Relaxed structures: Cr(110) on BaWO4(101) (scheelite structure)

The metal film is strained to fit the substrate, and the learned potential PET-MAD placed it. DFT then relaxed the substrate's upper half and the film's two nearest planes, with the rest of the film rigid.

The substrate's slab alone (12 Ba, 48 O and 12 W atoms), relaxed in r2SCAN+rVV10:
72
Lattice="-5.3137 5.199 0 -11.6747 -10.398 0 0 0 28.3681" pbc="T T F"
O -11.517 -6.279 5.5
O -9.397 -1.08 5.5
O -1.963 -1.079 5.5
Ba -16.41 -5.505 5.621
Ba -8.976 -5.505 5.621
Ba -6.856 -0.306 5.621
O -14.301 -6.961 5.849
O -12.181 -1.762 5.849
O -4.747 -1.762 5.849
O -14.353 -3.957 6.377
O -6.919 -3.957 6.377
O -4.798 1.242 6.377
W -12.701 -6.994 6.611
W -10.581 -1.795 6.611
W -3.147 -1.795 6.611
O -12.213 -8.705 6.879
O -10.093 -3.506 6.879
O -7.972 1.693 6.879
O -9.605 -6.753 7.792
O -7.485 -1.554 7.792
O -5.365 3.645 7.792
W -14.335 -3.237 7.989
W -6.901 -3.237 7.989
W -4.781 1.962 7.989
O -12.734 -6.136 8.184
O -10.613 -0.937 8.184
O -3.179 -0.937 8.184
O -12.713 -3.154 8.727
O -5.279 -3.154 8.727
O -3.159 2.045 8.727
O -15.404 -4.208 9.04
O -7.97 -4.208 9.04
O -5.85 0.991 9.04
Ba -10.627 -4.761 9.259
Ba -8.507 0.438 9.259
Ba -1.073 0.438 9.259
Ba -14.27 -6.296 10.472
Ba -12.15 -1.097 10.472
Ba -4.716 -1.097 10.472
O -9.501 -6.826 10.755
O -7.38 -1.627 10.755
O -5.26 3.572 10.755
O -12.192 -7.9 11.036
O -10.072 -2.701 11.036
O -7.951 2.498 11.036
O -12.187 -4.925 11.587
O -10.066 0.274 11.587
O -2.632 0.274 11.587
W -10.571 -7.819 11.783
W -8.451 -2.62 11.783
W -6.33 2.579 11.783
O -15.288 -4.3 11.97
O -7.854 -4.3 11.97
O -5.734 0.899 11.97
O -12.688 -2.349 12.878
O -5.254 -2.349 12.878
O -3.134 2.85 12.878
W -12.216 -4.061 13.157
W -4.782 -4.061 13.157
W -2.661 1.138 13.157
O -10.564 -7.117 13.402
O -8.444 -1.918 13.402
O -6.324 3.281 13.402
O -12.735 -9.301 13.915
O -10.615 -4.102 13.915
O -8.495 1.097 13.915
Ba -15.934 -5.555 14.132
Ba -8.5 -5.555 14.132
Ba -6.38 -0.356 14.132
O -13.399 -4.763 14.275
O -5.965 -4.763 14.275
O -3.844 0.436 14.275

The strained film alone (72 Cr atoms), relaxed in r2SCAN+rVV10:
72
Lattice="-5.3137 5.199 0 -11.6747 -10.398 0 0 0 28.3681" pbc="T T F"
Cr -12.464 -8.3 16.445
Cr -10.518 -6.567 16.445
Cr -13.586 -5.989 16.445
Cr -16.655 -5.412 16.445
Cr -8.572 -4.834 16.445
Cr -11.64 -4.256 16.445
Cr -14.709 -3.679 16.445
Cr -6.626 -3.101 16.445
Cr -9.695 -2.523 16.445
Cr -12.763 -1.945 16.445
Cr -4.68 -1.368 16.445
Cr -7.749 -0.79 16.445
Cr -10.817 -0.213 16.445
Cr -2.735 0.365 16.445
Cr -5.803 0.943 16.445
Cr -8.872 1.521 16.445
Cr -3.857 2.676 16.445
Cr -6.926 3.254 16.445
Cr -10.93 -8.589 18.525
Cr -13.998 -8.011 18.525
Cr -8.984 -6.856 18.525
Cr -12.052 -6.278 18.525
Cr -15.121 -5.7 18.525
Cr -7.038 -5.123 18.525
Cr -10.107 -4.545 18.525
Cr -13.175 -3.967 18.525
Cr -5.092 -3.39 18.525
Cr -8.161 -2.812 18.525
Cr -11.229 -2.234 18.525
Cr -3.147 -1.657 18.525
Cr -6.215 -1.079 18.525
Cr -9.284 -0.501 18.525
Cr -1.201 0.076 18.525
Cr -4.269 0.654 18.525
Cr -7.338 1.232 18.525
Cr -5.392 2.965 18.525
Cr -12.464 -8.3 20.61
Cr -10.518 -6.567 20.61
Cr -13.587 -5.989 20.61
Cr -16.655 -5.411 20.61
Cr -8.572 -4.834 20.61
Cr -11.641 -4.256 20.61
Cr -14.709 -3.678 20.61
Cr -6.627 -3.101 20.61
Cr -9.695 -2.523 20.61
Cr -12.764 -1.945 20.61
Cr -4.681 -1.368 20.61
Cr -7.749 -0.79 20.61
Cr -10.818 -0.212 20.61
Cr -2.735 0.365 20.61
Cr -5.804 0.943 20.61
Cr -8.872 1.521 20.61
Cr -3.858 2.676 20.61
Cr -6.926 3.254 20.61
Cr -10.93 -8.589 22.693
Cr -13.998 -8.011 22.693
Cr -8.984 -6.856 22.693
Cr -12.052 -6.278 22.693
Cr -15.121 -5.7 22.693
Cr -7.038 -5.123 22.693
Cr -10.107 -4.545 22.693
Cr -13.175 -3.967 22.693
Cr -5.092 -3.39 22.693
Cr -8.161 -2.812 22.693
Cr -11.229 -2.234 22.693
Cr -3.147 -1.657 22.693
Cr -6.215 -1.079 22.693
Cr -9.284 -0.501 22.693
Cr -1.201 0.076 22.693
Cr -4.269 0.654 22.693
Cr -7.338 1.232 22.693
Cr -5.392 2.965 22.693
